Relaxed surfaces of CaMoO4 (I41/a)

Miller indices refer to the conventional cell with roughly a = 5.2 Å, c = 11.3 Å. A slab's termination, or an adsorbate's site, needn't be the most stable one. Unless it was free, the lattice is the bulk crystal's, which may come from another functional.

A (123) slab (12 Ca, 12 Mo and 48 O atoms), relaxed in r2SCAN+rVV10:
72
Lattice="6.7425 0 0 -2.0062 11.4562 0 0 0 28.5964" pbc="T T F"
O 1.983 3.42 7.564
O 4.991 3.18 8.416
Ca 5.469 5.484 8.832
O 0.369 1.481 9.098
O 3.256 5.39 9.079
Mo 2.171 3.982 9.151
O -0.293 7.574 9.325
O 4.486 0.495 9.609
Mo 5.508 1.992 9.589
O 0.552 4.552 9.718
Ca 2.16 0.5 10.178
O 2.789 2.674 10.256
O 2.788 7.728 10.434
O 0.909 9.749 10.689
Ca 3.236 10.019 10.759
Mo -0.041 8.244 10.924
O 5.067 6.036 11.057
O 5.512 2.817 11.19
O 0.026 0.301 11.491
Mo 3.412 6.513 11.535
O 5.156 8.88 11.534
O 2.452 5.025 11.758
Ca 0.096 4.701 12.051
O 0.642 7.111 12.125
O 2.828 0.567 12.394
Ca 3.458 2.959 12.531
O 1.051 2.602 12.893
O 2.976 10.327 13.039
Mo 0.025 1.166 13.051
O 3.45 7.299 13.139
O 4.818 4.732 13.414
Mo 1.383 10.873 13.624
O 5.173 1.659 13.66
O 0.394 9.407 13.721
Ca 4.777 9.097 14.099
O 0.67 0.005 14.233
O 0.777 4.971 14.363
Ca 1.407 7.336 14.498
O 3.018 3.318 14.937
O -0.952 7.025 14.875
Mo 4.801 5.56 14.973
O 3.372 0.245 15.182
Mo 1.423 3.81 15.546
O 2.734 9.134 15.457
O 3.208 6.106 15.558
O 0.397 2.374 15.703
Ca 4.732 2.018 16.065
O 5.362 4.41 16.202
Ca 1.352 0.276 16.546
O -1.201 9.322 16.471
O 3.732 11.408 16.838
O 1.421 4.675 17.106
O 1.028 7.552 17.062
Mo 2.772 9.92 17.061
O 2.678 2.16 17.406
O 1.117 10.397 17.54
Mo -0.518 8.189 17.673
Ca 2.948 6.413 17.838
O 5.275 6.683 17.907
O 3.396 8.705 18.163
O 5.401 2.303 18.34
Ca -0.713 4.477 18.418
O 0.895 0.425 18.878
Mo 2.683 2.984 19.008
O 3.704 4.481 18.987
O -0.266 8.859 19.271
Mo 6.019 0.994 19.445
O 1.079 3.495 19.498
O 2.928 11.043 19.518
Ca 0.715 10.949 19.764
O 3.199 1.796 20.18
O 6.207 1.556 21.032

A (001) slab (6 Ca, 6 Mo and 24 O atoms), relaxed in r2SCAN+rVV10 with the first 16 atoms held:
36
Lattice="5.2013 0 0 0 5.2013 0 0 0 31.078" pbc="T T F"
O 0.795 2.638 12.266
O 4.406 5.164 12.266
O 3.396 2.638 13.161
O 1.806 5.164 13.161
Ca 0 1.3 14.126
Mo 2.601 3.901 14.126
O 1.338 3.106 15.091
O 3.864 4.696 15.091
O 1.338 0.505 15.987
O 3.864 2.095 15.987
Mo 2.601 1.3 16.952
Ca 0 3.901 16.952
O 3.396 0.037 17.917
O 1.806 2.563 17.917
O 0.795 0.037 18.812
O 4.406 2.563 18.812
O 0.866 0.142 7.548
O 4.335 2.458 7.548
Mo 0 1.3 8.531
Ca 2.601 3.901 8.565
O 3.912 0.412 9.432
O 1.29 2.188 9.432
O 3.95 3.062 10.353
O 1.251 4.74 10.353
Ca 2.601 1.3 11.29
Mo 0 3.901 11.303
Mo 0 1.3 19.775
Ca 2.601 3.901 19.788
O 3.95 0.461 20.725
O 1.251 2.139 20.725
O 3.912 3.013 21.646
O 1.29 4.789 21.646
Ca 2.601 1.3 22.513
Mo 0 3.901 22.547
O 0.866 2.743 23.53
O 4.335 5.059 23.53
